Relaxed structures: InP0.5625Sb0.4375/InP0.4375Sb0.5625 on InP0.5625Sb0.4375(110)

Each layer is strained to the substrate's lattice, and an alloy is one quasirandom cell.

Bulk InP0.4375Sb0.5625, strained in its (110) plane (16 In, 7 P and 9 Sb atoms), relaxed in r2SCAN+rVV10:
32
Lattice="8.72 0 0 0 12.332 0 0 0 8.9092" pbc="T T T"
Sb 6.553 4.646 1.187
P 2.15 4.666 1.217
P 2.16 10.732 1.164
P 6.571 10.749 1.209
In 4.358 12.073 1.151
In 0.019 12.188 1.243
In 0.135 6.222 1.264
In 4.209 6.187 1.277
In 2.055 3.057 3.203
In 6.536 9.136 3.21
P 0.078 1.429 3.281
Sb 4.325 1.464 3.303
In 6.708 2.88 3.329
P 0.04 7.805 3.279
P 4.314 7.796 3.277
In 2.178 9.27 3.316
In 0.152 0 5.412
In 4.353 6.34 5.382
In 0.009 6.38 5.398
Sb 2.159 4.642 5.519
Sb 6.565 4.653 5.471
P 2.14 10.721 5.493
Sb 6.557 10.743 5.528
In 4.187 12.221 5.558
Sb 0.053 1.453 7.827
In 6.542 3.101 7.782
Sb 0.043 7.74 7.833
Sb 4.314 7.749 7.83
In 2.154 9.503 7.787
Sb 4.299 1.463 7.856
In 2.166 3.263 7.983
In 6.559 9.372 7.976

A superlattice of the two layers (64 In, 32 P and 32 Sb atoms), relaxed in r2SCAN:
128
Lattice="8.72 0 0 0 12.332 0 0 0 35.2421" pbc="T T T"
P 2.186 10.769 1.125
P 2.181 4.63 1.219
P 6.538 4.618 1.151
In 0.005 6.029 1.224
In 4.352 6.036 1.16
Sb 6.538 10.781 1.194
In 0.152 12.316 1.233
In 4.21 12.319 1.361
In 6.534 2.962 3.116
In 2.186 9.096 3.091
P 0.045 1.636 3.182
P 4.308 7.604 3.186
P 4.318 1.629 3.318
In 2.187 3.094 3.29
P 0.047 7.603 3.253
In 6.529 8.931 3.271
In 8.715 0.144 5.249
In 0.166 6.101 5.332
In 4.207 6.146 5.28
Sb 2.209 10.815 5.345
P 2.21 4.561 5.417
Sb 6.524 4.58 5.397
Sb 6.492 10.82 5.359
In 4.343 0.279 5.503
In 6.55 9.26 7.643
Sb 0.024 1.575 7.659
P 4.295 1.621 7.723
In 2.275 3.235 7.663
Sb 0.063 7.632 7.67
Sb 4.305 7.635 7.657
In 6.402 3.1 7.782
In 2.18 9.428 7.777
In 4.222 0.1 9.848
P 2.194 4.586 9.878
P 6.517 4.59 9.858
In 0.002 5.981 9.927
In 4.35 6.009 9.946
P 2.215 10.814 9.91
Sb 6.519 10.802 9.94
In 0.152 12.315 9.965
In 6.536 2.959 11.818
P 0.045 1.635 11.919
P 4.318 1.635 11.911
P 0.048 7.592 11.943
In 2.198 9.096 11.854
In 2.19 3.098 11.981
P 4.311 7.598 11.951
In 6.525 8.942 12.04
In 8.719 0.129 13.97
In 0.16 6.106 14.043
In 4.338 0.255 14.068
P 2.212 4.561 14.13
Sb 6.523 4.579 14.086
In 4.214 6.16 14.061
Sb 2.206 10.807 14.086
Sb 6.497 10.809 14.146
P 4.285 1.536 16.317
Sb 0.048 7.695 16.347
Sb 0.027 1.529 16.395
In 6.382 3.001 16.388
In 2.281 3.208 16.365
Sb 4.316 7.687 16.428
In 6.552 9.345 16.515
In 2.172 9.437 16.526
In 4.352 12.233 18.364
P 2.173 4.619 18.554
P 6.531 10.803 18.593
Sb 6.539 4.616 18.655
In 0.141 6.174 18.666
P 2.19 10.816 18.662
In 0.008 12.203 18.664
In 4.208 6.153 18.772
In 2.058 3.056 20.577
In 6.522 9.172 20.6
P 0.082 1.427 20.716
Sb 4.334 1.47 20.651
P 0.04 7.821 20.651
P 4.311 7.812 20.72
In 6.717 2.877 20.805
In 2.188 9.298 20.771
In 0.16 0.007 22.843
In 4.351 6.346 22.811
In 0.01 6.409 22.786
Sb 2.151 4.654 22.891
Sb 6.571 4.672 22.926
P 2.144 10.731 22.946
Sb 6.566 10.753 22.927
In 4.194 12.225 22.92
Sb 0.055 1.474 25.246
Sb 4.301 1.476 25.232
In 6.543 3.12 25.238
Sb 0.05 7.743 25.241
In 2.161 9.509 25.232
Sb 4.316 7.753 25.25
In 2.169 3.28 25.364
In 6.562 9.372 25.364
P 2.153 4.665 27.521
P 2.165 10.759 27.5
P 6.569 10.77 27.483
In 4.361 12.106 27.466
Sb 6.553 4.643 27.57
In 0.137 6.222 27.584
In 4.209 6.188 27.594
In 0.017 12.201 27.56
In 2.059 3.048 29.505
In 6.536 9.153 29.469
P 0.079 1.429 29.604
P 0.043 7.825 29.589
P 4.317 7.812 29.576
In 2.185 9.291 29.645
Sb 4.329 1.456 29.664
In 6.711 2.882 29.727
In 4.351 6.32 31.645
In 0.161 0.021 31.746
In 0.019 6.399 31.707
Sb 2.152 4.647 31.799
P 2.148 10.731 31.845
Sb 6.567 10.765 31.764
Sb 6.576 4.664 31.87
In 4.2 12.237 31.958
Sb 0.045 1.525 34.13
Sb 4.303 7.681 34.101
In 6.548 9.286 34.11
In 2.173 9.49 34.121
Sb 0.061 7.685 34.185
Sb 4.315 1.526 34.258
In 6.545 3.206 34.265
In 2.174 3.292 34.277
